Relaxed surfaces of Lu2Mo3O12 (C2/c)

Miller indices refer to the conventional cell with roughly a = 7.4 Å, b = 11.2 Å, c = 11.2 Å, beta = 109.7°. A slab's termination, or an adsorbate's site, needn't be the most stable one. Unless it was free, the lattice is the bulk crystal's, which may come from another functional.

A (023) slab (16 Lu, 24 Mo and 96 O atoms), relaxed in r2SCAN:
136
Lattice="7.4204 0 0 -0.0397 19.8171 0 0 0 27.7981" pbc="T T F"
O 6.84 4.343 7.502
O 6.561 17.759 7.6
O 6.683 11.215 7.674
O 0.233 8.283 8.202
O 7.147 1.374 8.272
O 1.563 5.783 8.587
O 3.055 8.19 8.6
O 0.882 13.059 8.771
O 1.576 19.142 8.771
O 2.358 2.098 8.883
O 6.512 15.116 8.864
Mo 6.519 4.463 9.142
Mo 1.471 7.514 9.076
Mo 1.037 0.954 9.25
O 2.45 15.263 9.152
Mo 6.354 17.349 9.211
O 4.869 3.788 9.324
Mo 6.556 11.054 9.347
Lu 2.705 4.141 9.442
O 4.604 16.68 9.387
O 6.262 6.204 9.52
Mo 0.755 14.56 9.543
O 5.33 9.778 9.626
Lu 4.524 14.403 9.567
Lu 4.811 7.747 9.737
Lu 2.577 17.498 9.775
O 0.558 16.786 9.949
O 0.549 3.754 10.092
O 5.823 12.575 10.135
O 6.193 18.876 10.106
O 0.607 10.504 10.183
O 3.344 6.214 10.57
O 3.042 13.089 10.668
O 1.2 7.831 10.861
O 0.499 1.103 11.026
O 2.891 19.259 11.099
O 0.48 14.218 11.244
O 3.025 3.498 11.498
O 5.023 14.6 11.626
O 4.943 1.368 11.68
O 4.607 8.268 11.822
O 3.135 16.657 11.771
O 6.077 3.867 11.891
O 3.005 10.438 11.862
Lu 0.81 3.025 12.248
Lu 0.924 9.598 12.236
O 5.823 17.208 12.175
Lu 6.38 19.473 12.242
Mo 4.615 2.971 12.263
Mo 2.707 6.389 12.305
O 6.254 10.568 12.298
Mo 2.804 12.694 12.347
O 1.33 5.328 12.424
Lu 6.483 12.903 12.416
Mo 4.572 9.883 12.602
O 1.163 11.964 12.568
Mo 4.571 16.09 12.59
Mo 2.694 19.594 12.817
O 2.419 1.481 13.049
O 4.424 12.099 12.977
O 1.02 18.754 12.952
O 3.989 5.589 13.199
O 2.269 7.873 13.252
O 2.759 14.193 13.295
O 4.372 19.13 13.341
O 6.867 1.563 13.464
O 6.757 8.269 13.531
O 6.371 14.82 13.75
O 4.6 3.025 14.048
O 4.214 9.576 14.268
O 4.104 16.283 14.334
O 0.792 3.652 14.504
O 1.282 9.972 14.546
O 6.56 18.532 14.457
O 6.983 12.256 14.599
O 1.132 16.364 14.749
O 6.548 5.746 14.821
O 2.492 18.908 14.846
Mo 0.817 18.068 14.981
Mo 6.401 1.755 15.208
O 2.388 5.881 15.23
Mo 6.4 7.962 15.196
Lu 4.488 4.942 15.382
O 2.221 12.517 15.374
Mo 0.747 5.152 15.451
O 4.717 7.277 15.5
Mo 0.844 11.456 15.493
Mo 6.357 14.874 15.535
O 5.148 0.637 15.624
Lu 2.627 8.247 15.563
Lu 2.741 14.82 15.55
Lu 4.552 18.189 15.556
O 0.547 7.407 15.936
O 4.894 13.978 15.907
O 0.417 1.188 16.027
O 6.365 9.577 15.976
O 6.029 16.477 16.118
O 5.948 3.245 16.172
O 0.527 14.347 16.3
O 3.071 3.627 16.554
O 0.621 18.403 16.699
O 3.052 16.742 16.772
O 2.352 10.014 16.937
O 0.51 4.756 17.13
O 0.208 11.631 17.228
O 2.944 7.341 17.615
O 5.148 5.27 17.664
O 3.002 14.091 17.706
O 4.739 18.787 17.692
O 2.993 1.059 17.849
Lu 0.975 0.348 18.023
Lu 6.161 10.098 18.061
Lu 6.448 3.442 18.232
O 5.642 8.067 18.172
Mo 2.796 3.285 18.255
O 4.71 11.641 18.278
O 6.367 1.165 18.411
Lu 0.847 13.704 18.357
Mo 4.416 6.791 18.451
O 6.103 14.057 18.474
Mo 2.514 16.891 18.548
Mo 4.617 0.496 18.587
O 1.102 2.582 18.646
Mo 2.08 10.331 18.722
Mo 4.453 13.382 18.656
O 4.459 2.729 18.934
O 1.193 15.747 18.916
O 2.669 4.787 19.027
O 1.936 18.52 19.027
O 0.496 9.655 19.198
O 1.989 12.062 19.211
O 3.824 16.471 19.526
O 3.318 9.563 19.596
O 4.288 6.63 20.124
O 4.411 0.086 20.199
O 4.132 13.502 20.296
